Relaxed structures from a DFT study of these cases:
- a 2-atom Ru cluster on monolayer WS2
- a single Ru adatom on monolayer WS2
- a 3-atom Ru cluster on monolayer WS2
- a 4-atom Ru cluster on monolayer WS2
- a 5-atom Ru cluster on monolayer WS2
- a 6-atom Ru cluster on monolayer WS2

They can include metastable forms and reference structures, such as a clean host or a free molecule. Learned potentials proposed many of the starting structures, and made any amorphous part.

A slab (Ru4S32W16, net moment 4 μB), relaxed in r2SCAN+rVV10:
52
Lattice="12.6804 0 0 6.3402 10.9816 0 0 0 21.6" pbc="T T F"
S 1.57 0.927 2.001
S 4.762 0.911 1.989
S 7.925 0.9 2.009
S 11.094 0.906 2.017
S 6.329 3.638 1.988
S 9.508 3.614 1.973
S 3.155 3.669 2.002
S 12.676 3.663 2.008
S 4.739 6.416 2.008
S 7.916 6.413 1.957
S 11.138 6.432 1.972
S 14.273 6.409 2.02
S 6.324 9.16 2.007
S 9.526 9.171 1.987
S 12.695 9.157 2.009
S 15.848 9.151 2.02
W 3.169 0.02 3.549
W 6.318 5.471 3.516
W 9.546 5.473 3.473
W 7.931 8.267 3.516
W 0.006 0.003 3.577
W 6.337 -0.001 3.573
W 4.736 2.734 3.55
W 7.917 2.733 3.564
W 11.095 2.74 3.568
W 14.26 2.748 3.569
W 3.169 5.484 3.58
W 12.682 5.492 3.57
W 11.102 8.246 3.565
W 14.266 8.236 3.584
W 17.43 8.24 3.583
W 15.85 10.979 3.582
S 8.001 6.366 4.979
S 1.589 0.92 5.131
S 4.747 0.919 5.125
S 7.923 0.916 5.136
S 11.097 0.92 5.14
S 6.321 3.605 5.144
S 3.167 3.653 5.132
S 9.493 3.693 5.133
S 12.679 3.66 5.135
S 11.059 6.405 5.135
S 14.262 6.402 5.142
S 9.552 9.197 5.145
S 12.679 9.153 5.139
S 15.846 9.155 5.148
S 4.757 6.412 5.17
S 6.331 9.153 5.172
Ru 6.672 5.5 6.406
Ru 8.087 7.957 6.398
Ru 8.83 4.614 7.143
Ru 9.942 6.529 7.153

A slab (Ru4S32W16, net moment 2 μB), relaxed in r2SCAN+rVV10:
52
Lattice="12.6804 0 0 6.3402 10.9816 0 0 0 21.6" pbc="T T F"
S 1.593 0.917 2.014
S 4.743 0.894 1.998
S 7.926 0.892 1.967
S 11.107 0.922 1.996
S 3.162 3.656 2.007
S 6.337 3.658 1.988
S 9.542 3.681 1.989
S 12.686 3.667 2.014
S 4.751 6.405 1.988
S 7.928 6.408 2.027
S 11.088 6.403 2.027
S 14.242 6.406 1.998
S 9.504 9.147 2.027
S 12.665 9.142 2.006
S 6.374 9.169 1.989
S 15.831 9.164 1.967
W 9.509 -0.001 3.543
W 4.746 2.729 3.55
W 7.96 2.725 3.507
W 15.831 5.491 3.55
W 17.435 8.276 3.507
W 0.005 0.006 3.567
W 1.587 2.747 3.574
W 11.104 2.747 3.567
W 6.337 5.489 3.557
W 9.501 5.488 3.586
W 12.677 5.49 3.583
W 7.918 8.229 3.586
W 11.088 8.232 3.584
W 14.263 8.238 3.555
W 9.508 10.979 3.583
W 12.681 10.979 3.555
S 1.584 0.923 5.142
S 4.767 0.913 5.13
S 7.933 0.921 5.103
S 11.091 0.912 5.119
S 6.379 3.603 5.058
S 9.506 3.641 5.121
S 12.687 3.655 5.142
S 11.089 6.404 5.149
S 14.27 6.417 5.13
S 4.724 6.468 5.058
S 9.505 9.146 5.149
S 6.321 9.158 5.121
S 12.688 9.156 5.125
S 15.859 9.155 5.103
S 3.216 3.687 5.181
S 7.883 6.382 5.213
Ru 6.384 3.668 7.225
Ru 4.783 6.437 7.226
Ru 4.151 4.225 7.27
Ru 7.014 5.88 7.311

A slab (Ru4S32W16, net moment 2 μB), relaxed in r2SCAN+rVV10:
52
Lattice="12.6804 0 0 6.3402 10.9816 0 0 0 21.6" pbc="T T F"
S 1.585 0.892 2.005
S 4.755 0.891 2.005
S 7.926 0.893 2.002
S 11.094 0.893 2.002
S 3.171 3.646 1.957
S 6.364 3.664 1.986
S 9.51 3.668 1.984
S 12.656 3.664 1.986
S 4.797 6.43 1.973
S 7.938 6.418 2.006
S 11.084 6.418 2.006
S 14.224 6.43 1.973
S 15.85 9.148 2.009
S 6.345 9.156 2.018
S 9.51 9.152 2.019
S 12.676 9.156 2.018
W 4.782 2.728 3.515
W 7.945 2.735 3.547
W 11.075 2.734 3.547
W 14.239 2.729 3.515
W 15.851 5.53 3.476
W 6.345 0.001 3.583
W 12.676 0.001 3.583
W 6.355 5.495 3.564
W 9.511 5.49 3.568
W 12.667 5.495 3.564
W 4.76 8.239 3.571
W 7.926 8.24 3.583
W 11.095 8.24 3.583
W 14.262 8.238 3.571
W 9.509 10.977 3.585
W 15.85 10.975 3.574
S 3.17 3.74 4.977
S 7.932 0.919 5.134
S 11.089 0.919 5.134
S 6.397 3.672 5.131
S 9.51 3.653 5.123
S 12.623 3.673 5.131
S 4.739 6.375 5.136
S 7.929 6.404 5.137
S 11.092 6.405 5.137
S 14.282 6.374 5.138
S 6.335 9.149 5.145
S 12.685 9.149 5.145
S 15.851 9.148 5.138
S 1.587 0.912 5.181
S 4.753 0.912 5.178
S 9.51 9.148 5.151
Ru 4.602 3.05 6.4
Ru 14.42 3.055 6.397
Ru 4.287 5.328 7.155
Ru 14.739 5.33 7.155

A slab (Ru4S32W16, net moment 2 μB), relaxed in r2SCAN+rVV10:
52
Lattice="12.6804 0 0 6.3402 10.9816 0 0 0 21.6" pbc="T T F"
S 3.17 3.66 1.923
S 1.578 0.869 1.981
S 4.762 0.869 1.981
S 7.933 0.911 2.01
S 11.088 0.911 2.01
S 6.383 3.677 1.981
S 9.51 3.667 2.012
S 12.637 3.677 1.981
S 4.791 6.435 1.981
S 7.935 6.411 2.023
S 11.086 6.411 2.022
S 14.229 6.435 1.981
S 6.346 9.148 2.012
S 9.51 9.14 2.022
S 12.675 9.148 2.012
S 15.851 9.16 2.01
W 4.795 2.722 3.472
W 14.225 2.722 3.472
W 15.851 5.537 3.471
W 9.51 0 3.58
W 7.936 2.742 3.573
W 11.085 2.742 3.573
W 6.343 5.493 3.579
W 9.51 5.488 3.588
W 12.677 5.493 3.579
W 7.923 8.237 3.588
W 11.098 8.237 3.587
W 14.263 8.247 3.572
W 17.438 8.247 3.573
W 9.51 10.978 3.579
W 12.689 10.974 3.572
W 19.012 10.974 3.573
S 3.17 3.66 4.875
S 7.925 0.915 5.14
S 11.095 0.915 5.14
S 9.51 3.654 5.148
S 7.924 6.405 5.149
S 11.096 6.405 5.149
S 6.335 9.154 5.148
S 9.51 9.152 5.149
S 12.686 9.155 5.147
S 15.85 9.151 5.14
S 1.58 0.914 5.156
S 4.761 0.914 5.156
S 6.344 3.656 5.156
S 12.677 3.656 5.156
S 4.754 6.411 5.156
S 14.267 6.411 5.156
Ru 1.861 2.905 6.441
Ru 4.481 2.905 6.44
Ru 3.171 5.174 6.44
Ru 3.171 3.661 8.368

A slab (Ru4S32W16, net moment 2 μB), relaxed in PBEsol:
52
Lattice="12.5852 0 0 6.2926 10.8991 0 0 0 21.4378" pbc="T T F"
S 3.146 3.622 1.924
S 6.325 3.641 1.95
S 12.553 3.641 1.95
S 4.766 6.387 1.939
S 14.112 6.386 1.939
S 1.571 0.877 1.97
S 4.721 0.877 1.97
S 7.868 0.881 1.973
S 11.01 0.881 1.973
S 9.439 3.642 1.951
S 7.879 6.374 1.973
S 10.999 6.374 1.973
S 6.294 9.085 1.992
S 9.439 9.086 1.991
S 12.584 9.085 1.991
S 15.732 9.074 1.987
W 15.731 5.5 3.444
W 4.755 2.706 3.48
W 7.887 2.713 3.519
W 10.991 2.713 3.519
W 14.123 2.706 3.48
W 9.439 5.449 3.541
W 6.307 5.459 3.537
W 12.57 5.458 3.536
W 3.146 0.002 3.559
W 6.296 0 3.559
W 12.582 0 3.559
W 4.724 8.169 3.552
W 7.866 8.179 3.558
W 11.012 8.179 3.558
W 14.154 8.169 3.552
W 15.731 10.89 3.552
S 3.146 3.711 4.915
S 7.872 0.913 5.113
S 11.005 0.913 5.114
S 6.355 3.647 5.103
S 9.439 3.626 5.099
S 12.523 3.647 5.103
S 4.703 6.312 5.133
S 14.174 6.312 5.133
S 7.871 6.357 5.115
S 11.007 6.357 5.115
S 6.288 9.079 5.127
S 9.439 9.082 5.128
S 12.589 9.079 5.127
S 15.731 9.076 5.122
S 1.573 0.914 5.155
S 4.72 0.914 5.155
Ru 4.559 3.039 6.363
Ru 14.319 3.039 6.363
Ru 4.258 5.268 7.119
Ru 14.619 5.269 7.119

A slab (Ru4S32W16, net moment 2 μB), relaxed in rev-vdW-DF2:
52
Lattice="12.6932 0 0 6.3466 10.9926 0 0 0 21.6218" pbc="T T F"
S 3.173 3.655 1.948
S 1.583 0.887 1.992
S 4.763 0.887 1.991
S 7.936 0.892 1.995
S 11.104 0.892 1.995
S 6.38 3.672 1.972
S 9.52 3.673 1.974
S 12.66 3.672 1.972
S 4.802 6.438 1.963
S 7.946 6.428 1.996
S 11.094 6.428 1.996
S 14.238 6.438 1.963
S 6.348 9.163 2.011
S 9.52 9.165 2.013
S 12.692 9.163 2.011
S 15.867 9.152 2.007
W 4.799 2.729 3.512
W 14.241 2.729 3.512
W 15.867 5.546 3.483
W 3.173 0.004 3.588
W 7.956 2.739 3.55
W 11.084 2.738 3.55
W 6.361 5.505 3.567
W 9.52 5.497 3.572
W 12.678 5.505 3.567
W 4.764 8.24 3.58
W 7.933 8.249 3.588
W 11.107 8.249 3.588
W 14.275 8.24 3.58
W 12.697 10.991 3.588
W 15.867 10.984 3.58
W 19.036 10.991 3.588
S 3.173 3.728 4.948
S 6.408 3.679 5.144
S 9.52 3.659 5.141
S 12.631 3.679 5.144
S 1.584 0.921 5.191
S 4.762 0.921 5.19
S 7.941 0.92 5.151
S 11.099 0.92 5.151
S 4.748 6.37 5.174
S 7.938 6.413 5.155
S 11.102 6.413 5.155
S 14.292 6.37 5.174
S 6.341 9.156 5.165
S 9.52 9.162 5.166
S 12.698 9.156 5.165
S 15.867 9.154 5.16
Ru 4.585 3.1 6.452
Ru 14.455 3.1 6.451
Ru 4.292 5.329 7.211
Ru 14.748 5.331 7.21

A slab (Ru4S32W16, net moment 2 μB), relaxed in PBEsol:
52
Lattice="12.5852 0 0 6.2926 10.8991 0 0 0 21.4378" pbc="T T F"
S 1.566 0.855 1.947
S 4.727 0.855 1.947
S 3.146 3.633 1.888
S 6.343 3.654 1.947
S 12.535 3.653 1.947
S 4.762 6.391 1.947
S 14.116 6.391 1.947
S 7.874 0.903 1.981
S 11.003 0.903 1.98
S 9.439 3.639 1.982
S 7.875 6.363 1.993
S 11.003 6.364 1.993
S 6.297 9.08 1.982
S 9.439 9.072 1.993
S 12.58 9.079 1.983
S 15.731 9.093 1.981
W 4.767 2.697 3.434
W 14.111 2.697 3.434
W 15.732 5.505 3.434
W 7.876 2.72 3.548
W 11.002 2.72 3.548
W 14.158 8.185 3.548
W 17.305 8.185 3.548
W 12.594 10.893 3.548
W 18.869 10.893 3.548
W 3.146 0 3.554
W 9.439 0 3.557
W 6.293 5.45 3.554
W 9.439 5.446 3.562
W 12.585 5.45 3.553
W 7.863 8.176 3.562
W 11.015 8.176 3.563
S 3.146 3.633 4.817
S 1.567 0.908 5.139
S 4.726 0.908 5.139
S 7.865 0.909 5.121
S 11.013 0.909 5.121
S 6.296 3.628 5.139
S 9.439 3.626 5.127
S 12.582 3.628 5.139
S 4.716 6.363 5.139
S 7.865 6.358 5.127
S 11.013 6.357 5.127
S 14.161 6.363 5.139
S 6.287 9.086 5.127
S 9.439 9.083 5.127
S 12.592 9.086 5.127
S 15.732 9.082 5.121
Ru 1.837 2.877 6.384
Ru 4.456 2.877 6.384
Ru 3.146 5.145 6.384
Ru 3.146 3.633 8.297

A slab (Ru4S32W16, net moment 2 μB), relaxed in rev-vdW-DF2:
52
Lattice="12.6932 0 0 6.3466 10.9926 0 0 0 21.6218" pbc="T T F"
S 3.173 3.664 1.916
S 1.581 0.868 1.97
S 4.766 0.868 1.97
S 7.941 0.912 2
S 11.099 0.912 2
S 6.391 3.683 1.97
S 9.52 3.67 2.002
S 12.649 3.683 1.97
S 4.798 6.441 1.97
S 7.941 6.417 2.015
S 11.099 6.417 2.015
S 14.241 6.441 1.97
S 6.352 9.158 2.003
S 9.52 9.151 2.015
S 12.688 9.158 2.002
S 15.867 9.169 2
W 4.805 2.722 3.473
W 14.235 2.722 3.473
W 15.867 5.548 3.473
W 3.173 -0.001 3.584
W 9.52 0 3.583
W 7.944 2.744 3.576
W 11.096 2.744 3.576
W 6.347 5.497 3.584
W 9.52 5.493 3.592
W 12.693 5.497 3.585
W 7.93 8.246 3.592
W 11.11 8.246 3.591
W 14.278 8.255 3.575
W 17.455 8.255 3.576
W 12.702 10.986 3.576
W 19.031 10.986 3.576
S 3.173 3.664 4.874
S 1.58 0.913 5.177
S 4.767 0.913 5.177
S 7.933 0.916 5.156
S 11.106 0.916 5.156
S 6.353 3.66 5.177
S 9.52 3.656 5.164
S 12.687 3.66 5.177
S 4.759 6.42 5.177
S 7.933 6.412 5.166
S 11.107 6.412 5.166
S 14.281 6.42 5.177
S 6.34 9.165 5.164
S 9.52 9.161 5.166
S 12.7 9.164 5.164
S 15.866 9.161 5.156
Ru 1.857 2.904 6.465
Ru 4.49 2.904 6.465
Ru 3.174 5.185 6.464
Ru 3.174 3.665 8.39

A slab (Ru5S32W16, net moment 4 μB), relaxed in r2SCAN+rVV10:
53
Lattice="12.6804 0 0 6.3402 10.9816 0 0 0 21.6" pbc="T T F"
S 1.58 0.911 1.998
S 4.756 0.926 1.999
S 7.926 0.918 2.009
S 11.094 0.907 2.01
S 9.504 3.634 1.993
S 12.685 3.627 1.983
S 3.178 3.659 2
S 6.331 3.658 2.002
S 4.755 6.406 2.012
S 7.899 6.411 2
S 11.086 6.404 1.958
S 14.297 6.427 1.984
S 6.337 9.149 2.016
S 9.489 9.166 1.994
S 12.715 9.171 1.981
S 15.861 9.156 2.012
W 9.475 5.465 3.518
W 12.72 5.477 3.487
W 11.118 8.281 3.496
W 0.002 0 3.573
W 3.173 0.017 3.559
W 6.334 0.005 3.564
W 9.509 0.001 3.576
W 1.597 2.739 3.558
W 4.754 2.747 3.572
W 11.098 2.737 3.572
W 7.904 2.751 3.567
W 3.17 5.484 3.569
W 6.33 5.472 3.569
W 4.756 8.234 3.58
W 7.919 8.237 3.584
W 14.273 8.246 3.575
S 11.08 6.41 4.932
S 1.59 0.918 5.134
S 4.752 0.915 5.131
S 7.916 0.919 5.13
S 11.099 0.909 5.135
S 3.166 3.657 5.133
S 6.333 3.657 5.142
S 12.688 3.65 5.138
S 4.752 6.397 5.136
S 6.337 9.159 5.139
S 9.51 9.166 5.144
S 15.858 9.157 5.141
S 9.507 3.62 5.172
S 7.895 6.413 5.175
S 14.273 6.414 5.164
S 12.712 9.172 5.182
Ru 9.725 5.587 6.443
Ru 12.439 5.581 6.42
Ru 11.07 8.012 6.421
Ru 11.289 5.269 8.487
Ru 10.207 7.193 8.5

A slab (Ru5S32W16, net moment 6 μB), relaxed in r2SCAN+rVV10:
53
Lattice="12.6804 0 0 6.3402 10.9816 0 0 0 21.6" pbc="T T F"
S 6.331 9.158 1.946
S 1.602 0.94 1.981
S 4.774 0.922 2.002
S 7.929 0.912 2.022
S 11.074 0.931 2.006
S 6.343 3.64 2.001
S 3.17 3.66 1.996
S 9.512 3.657 2.019
S 12.667 3.676 2.008
S 4.741 6.379 1.98
S 7.929 6.362 1.976
S 11.089 6.41 2.019
S 14.248 6.411 2.008
S 9.552 9.172 1.975
S 12.684 9.15 2.021
S 15.826 9.163 2.006
W 12.691 0.035 3.503
W 7.953 8.222 3.481
W 17.413 8.208 3.503
W 3.181 0.013 3.553
W 9.509 0.001 3.589
W 4.754 2.744 3.569
W 7.927 2.743 3.58
W 11.103 2.753 3.58
W 14.26 2.762 3.557
W 6.332 5.472 3.551
W 9.505 5.483 3.578
W 12.673 5.495 3.58
W 15.832 5.485 3.557
W 11.097 8.244 3.579
W 14.262 8.227 3.582
W 12.682 10.98 3.581
S 6.386 9.128 4.952
S 4.756 0.917 5.134
S 7.921 0.919 5.146
S 3.165 3.663 5.126
S 6.339 3.659 5.132
S 9.511 3.661 5.147
S 12.684 3.665 5.14
S 7.896 6.431 5.129
S 11.087 6.41 5.141
S 14.265 6.4 5.14
S 9.474 9.164 5.13
S 12.679 9.151 5.147
S 11.096 0.916 5.17
S 1.64 0.951 5.156
S 4.752 6.341 5.154
S 15.856 9.147 5.165
Ru 5.058 8.255 6.401
Ru 6.476 10.715 6.402
Ru 7.284 7.295 7.237
Ru 8.417 9.263 7.242
Ru 6.232 9.211 8.454

A slab (Ru5S32W16, net moment 6 μB), relaxed in r2SCAN+rVV10:
53
Lattice="12.6804 0 0 6.3402 10.9816 0 0 0 21.6" pbc="T T F"
S 1.577 0.929 2.005
S 4.776 0.928 1.995
S 7.954 0.921 2.003
S 11.109 0.912 2.027
S 9.503 3.648 2.019
S 3.182 3.673 1.977
S 6.342 3.653 2.02
S 12.65 3.673 1.982
S 4.77 6.412 1.972
S 7.917 6.384 1.995
S 11.078 6.404 1.998
S 14.247 6.417 1.973
S 9.501 9.132 1.993
S 12.67 9.139 1.982
S 6.336 9.159 1.997
S 15.844 9.166 1.986
W 4.745 2.754 3.547
W 14.254 2.794 3.541
W 15.852 5.522 3.521
W 14.261 8.237 3.547
W 17.416 8.234 3.542
W 9.525 10.977 3.544
W 12.711 10.964 3.544
W 7.924 2.728 3.586
W 11.105 2.751 3.579
W 6.324 5.494 3.566
W 9.502 5.485 3.57
W 12.671 5.496 3.554
W 7.913 8.215 3.554
W 11.088 8.229 3.562
W 6.352 10.973 3.561
W 15.862 10.967 3.579
S 4.798 0.793 5.138
S 7.928 0.896 5.139
S 1.714 1.027 5.142
S 3.111 3.741 5.129
S 9.511 3.659 5.139
S 12.679 3.678 5.129
S 4.736 6.412 5.114
S 7.918 6.395 5.13
S 11.091 6.406 5.127
S 14.264 6.413 5.103
S 6.33 9.081 5.148
S 9.47 9.149 5.129
S 12.682 9.14 5.12
S 15.847 9.136 5.126
S 11.114 0.921 5.183
S 6.335 3.663 5.176
Ru 4.586 2.554 6.364
Ru 6.617 10.967 6.366
Ru 8.849 9.871 7.219
Ru 2.408 1.392 7.266
Ru 4.504 0.17 7.375

A slab (Ru5S32W16, net moment 6 μB), relaxed in r2SCAN+rVV10:
53
Lattice="12.6804 0 0 6.3402 10.9816 0 0 0 21.6" pbc="T T F"
S 1.562 0.929 1.992
S 4.779 0.931 1.986
S 7.936 0.921 2.006
S 11.093 0.917 2.011
S 3.169 3.665 1.995
S 6.342 3.661 2.002
S 9.511 3.657 2.011
S 12.678 3.659 1.999
S 4.745 6.4 1.993
S 7.921 6.385 1.996
S 11.096 6.379 1.992
S 14.269 6.403 1.995
S 9.504 9.148 1.973
S 6.32 9.158 1.996
S 12.706 9.164 1.986
S 15.851 9.153 2.002
W 3.177 0.04 3.507
W 7.889 8.215 3.527
W 11.134 8.222 3.507
W 6.349 0.005 3.567
W 12.677 0.003 3.579
W 7.925 2.748 3.573
W 11.099 2.747 3.572
W 4.751 2.752 3.56
W 14.269 2.757 3.56
W 6.318 5.494 3.56
W 9.512 5.486 3.579
W 12.692 5.487 3.56
W 15.848 5.489 3.567
W 4.747 8.215 3.56
W 14.269 8.23 3.56
W 15.852 10.98 3.573
S 9.51 9.151 4.958
S 7.932 0.919 5.134
S 11.09 0.92 5.136
S 3.169 3.661 5.13
S 6.332 3.664 5.129
S 9.512 3.653 5.136
S 12.688 3.665 5.131
S 4.746 6.401 5.136
S 14.265 6.405 5.13
S 15.849 9.142 5.129
S 1.576 0.933 5.156
S 4.788 0.934 5.172
S 7.912 6.362 5.171
S 11.106 6.389 5.156
S 6.296 9.162 5.171
S 12.713 9.17 5.172
Ru 8.082 8.327 6.428
Ru 10.88 8.319 6.436
Ru 9.474 10.754 6.436
Ru 9.663 7.938 8.459
Ru 8.537 9.89 8.459

A slab (Ru5S32W16, net moment 2 μB), relaxed in PBEsol:
53
Lattice="12.5852 0 0 6.2926 10.8991 0 0 0 21.4378" pbc="T T F"
S 3.161 3.649 1.938
S 12.547 3.644 1.944
S 4.738 6.369 1.929
S 14.132 6.376 1.934
S 1.577 0.927 1.979
S 4.746 0.916 1.978
S 7.895 0.913 1.984
S 11.028 0.901 2.003
S 6.289 3.618 1.993
S 9.429 3.614 1.991
S 7.86 6.33 1.956
S 10.993 6.353 1.964
S 6.294 9.096 1.962
S 9.434 9.064 1.955
S 12.574 9.076 1.951
S 15.723 9.11 1.957
W 4.692 2.728 3.524
W 14.144 2.792 3.509
W 9.429 5.439 3.541
W 6.271 5.458 3.532
W 12.575 5.452 3.523
W 15.735 5.491 3.483
W 7.859 8.147 3.52
W 11.007 8.167 3.529
W 14.154 8.179 3.518
W 17.284 8.176 3.509
W 6.312 10.893 3.541
W 9.464 10.89 3.521
W 12.613 10.873 3.534
W 7.862 2.704 3.566
W 11.019 2.727 3.557
W 15.746 10.89 3.565
S 7.868 0.891 5.129
S 1.73 1.049 5.112
S 6.262 3.634 5.127
S 9.438 3.631 5.12
S 12.583 3.652 5.109
S 3.067 3.751 5.107
S 7.856 6.343 5.103
S 4.698 6.369 5.084
S 11.008 6.356 5.098
S 14.158 6.369 5.073
S 6.283 9.013 5.109
S 9.392 9.072 5.096
S 12.587 9.06 5.105
S 15.73 9.064 5.104
S 4.771 0.721 5.179
S 11.05 0.909 5.169
Ru 4.517 2.561 6.302
Ru 6.636 10.859 6.346
Ru 8.8 9.925 7.123
Ru 2.496 1.479 7.176
Ru 4.533 0.108 7.344

A slab (Ru5S32W16, net moment 6 μB), relaxed in rev-vdW-DF2:
53
Lattice="12.6932 0 0 6.3466 10.9926 0 0 0 21.6218" pbc="T T F"
S 1.581 0.928 1.998
S 4.778 0.933 1.998
S 7.961 0.922 1.991
S 11.123 0.91 2.017
S 3.19 3.674 1.972
S 6.343 3.653 2.015
S 9.512 3.652 2.007
S 12.662 3.678 1.968
S 4.776 6.418 1.959
S 7.926 6.391 1.982
S 11.089 6.413 1.989
S 14.261 6.424 1.961
S 9.512 9.145 1.984
S 12.681 9.15 1.972
S 6.343 9.171 1.986
S 15.859 9.176 1.973
W 14.266 2.799 3.541
W 15.869 5.529 3.522
W 14.276 8.245 3.548
W 17.433 8.241 3.543
W 12.728 10.975 3.547
W 7.932 2.728 3.587
W 4.749 2.759 3.567
W 11.117 2.753 3.579
W 6.331 5.501 3.567
W 9.511 5.491 3.571
W 12.685 5.502 3.556
W 7.92 8.224 3.554
W 11.099 8.241 3.566
W 6.361 10.983 3.567
W 9.531 10.984 3.555
W 15.877 10.978 3.58
S 12.69 3.681 5.143
S 3.105 3.753 5.149
S 4.74 6.418 5.128
S 7.926 6.403 5.143
S 11.103 6.413 5.14
S 14.279 6.421 5.117
S 12.699 9.148 5.135
S 15.864 9.145 5.139
S 4.807 0.773 5.171
S 7.938 0.898 5.156
S 11.123 0.921 5.195
S 1.724 1.039 5.155
S 6.352 3.675 5.198
S 9.521 3.662 5.152
S 6.334 9.077 5.166
S 9.469 9.155 5.155
Ru 4.603 2.565 6.391
Ru 6.629 10.974 6.386
Ru 2.409 1.419 7.296
Ru 8.852 9.918 7.255
Ru 4.509 0.17 7.4

A slab (Ru5S32W16, net moment 4 μB), relaxed in PBEsol:
53
Lattice="12.5852 0 0 6.2926 10.8991 0 0 0 21.4378" pbc="T T F"
S 4.758 0.928 1.945
S 9.426 9.075 1.94
S 12.621 9.106 1.945
S 1.548 0.923 1.955
S 7.879 0.916 1.977
S 11.008 0.907 1.979
S 3.151 3.639 1.965
S 6.293 3.635 1.977
S 9.436 3.63 1.979
S 12.581 3.631 1.964
S 7.856 6.334 1.965
S 11.013 6.329 1.954
S 4.707 6.35 1.971
S 14.166 6.359 1.965
S 6.267 9.085 1.965
S 15.733 9.082 1.977
W 6.304 0.007 3.543
W 3.169 0.052 3.466
W 4.714 2.728 3.539
W 7.865 2.729 3.549
W 11.015 2.727 3.542
W 14.161 2.736 3.53
W 12.597 5.446 3.53
W 15.726 5.447 3.546
W 6.27 5.454 3.542
W 7.819 8.147 3.503
W 4.712 8.152 3.542
W 11.069 8.168 3.466
W 14.159 8.168 3.539
W 15.734 10.896 3.549
W 12.582 -0.001 3.551
W 9.437 5.447 3.551
S 9.428 9.077 4.894
S 1.57 0.923 5.12
S 7.875 0.914 5.116
S 11.009 0.915 5.113
S 3.142 3.629 5.111
S 6.282 3.637 5.111
S 9.443 3.627 5.113
S 12.592 3.637 5.106
S 11.023 6.348 5.119
S 4.708 6.351 5.121
S 14.153 6.356 5.111
S 15.729 9.072 5.111
S 4.747 0.921 5.156
S 7.856 6.309 5.169
S 6.246 9.098 5.169
S 12.61 9.1 5.156
Ru 8.052 8.281 6.385
Ru 10.796 8.264 6.391
Ru 9.409 10.667 6.391
Ru 9.655 7.944 8.434
Ru 8.559 9.84 8.434

A slab (Ru5S32W16, net moment 4 μB), relaxed in rev-vdW-DF2:
53
Lattice="12.6932 0 0 6.3466 10.9926 0 0 0 21.6218" pbc="T T F"
S 1.564 0.931 1.977
S 4.795 0.934 1.968
S 7.947 0.924 2
S 11.102 0.915 2.001
S 3.177 3.67 1.987
S 6.348 3.666 1.998
S 9.517 3.661 2.001
S 12.689 3.662 1.987
S 4.747 6.405 1.991
S 7.923 6.391 1.988
S 11.108 6.385 1.977
S 14.287 6.413 1.987
S 6.323 9.163 1.988
S 9.509 9.154 1.962
S 12.727 9.182 1.968
S 15.868 9.161 1.998
W 3.195 0.052 3.5
W 7.887 8.218 3.534
W 11.162 8.237 3.5
W 6.358 0.007 3.573
W 12.69 0 3.58
W 4.755 2.752 3.568
W 7.932 2.752 3.58
W 11.11 2.75 3.574
W 14.282 2.76 3.561
W 6.323 5.5 3.57
W 9.519 5.494 3.58
W 12.705 5.492 3.561
W 15.862 5.494 3.575
W 4.752 8.222 3.57
W 14.281 8.238 3.568
W 15.869 10.99 3.58
S 9.508 9.154 4.938
S 3.169 3.662 5.148
S 12.7 3.668 5.146
S 14.275 6.41 5.148
S 1.582 0.931 5.158
S 4.789 0.93 5.194
S 7.943 0.921 5.156
S 11.105 0.922 5.153
S 6.336 3.668 5.15
S 9.524 3.66 5.153
S 4.749 6.406 5.158
S 7.923 6.362 5.205
S 11.117 6.401 5.158
S 15.865 9.149 5.15
S 6.298 9.177 5.205
S 12.72 9.178 5.193
Ru 10.88 8.339 6.464
Ru 8.123 8.353 6.45
Ru 9.489 10.75 6.464
Ru 9.731 8.007 8.514
Ru 8.623 9.922 8.513

A slab (Ru6S32W16), relaxed in r2SCAN+rVV10:
54
Lattice="12.6804 0 0 6.3402 10.9816 0 0 0 21.6" pbc="T T F"
S 1.569 0.905 1.967
S 4.772 0.908 1.968
S 7.942 0.922 2.028
S 11.097 0.88 1.996
S 6.348 3.646 1.984
S 9.523 3.636 2.001
S 3.171 3.679 1.968
S 12.691 3.67 1.981
S 4.722 6.423 1.993
S 7.901 6.411 1.993
S 11.114 6.43 1.991
S 14.251 6.413 2.025
S 6.335 9.138 2.025
S 9.498 9.156 1.976
S 12.711 9.172 1.993
S 15.85 9.152 2.028
W 3.167 0.022 3.525
W 1.605 2.737 3.526
W 4.74 2.731 3.527
W 11.139 2.709 3.549
W 6.293 5.477 3.544
W 9.515 5.497 3.531
W 11.105 8.284 3.542
W 6.333 0.013 3.567
W 9.527 0 3.589
W 7.922 2.758 3.561
W 12.665 5.476 3.551
W 15.841 5.478 3.568
W 7.937 8.238 3.551
W 14.253 8.249 3.585
W 17.426 8.223 3.588
W 6.353 10.979 3.569
S 1.604 0.918 5.108
S 4.743 0.927 5.108
S 11.114 0.907 5.143
S 3.165 3.643 5.108
S 12.722 3.576 5.142
S 6.251 3.671 5.142
S 9.681 3.712 5.143
S 7.889 6.236 5.134
S 4.741 6.396 5.137
S 10.961 6.531 5.147
S 9.553 9.219 5.126
S 12.677 9.168 5.136
S 15.848 9.15 5.149
S 7.93 0.931 5.162
S 14.244 6.401 5.158
S 6.352 9.137 5.163
Ru 8.028 3.02 6.372
Ru 12.389 5.449 6.354
Ru 8.098 8 6.37
Ru 10.337 4.294 7.248
Ru 8.126 5.382 7.182
Ru 10.123 6.784 7.259
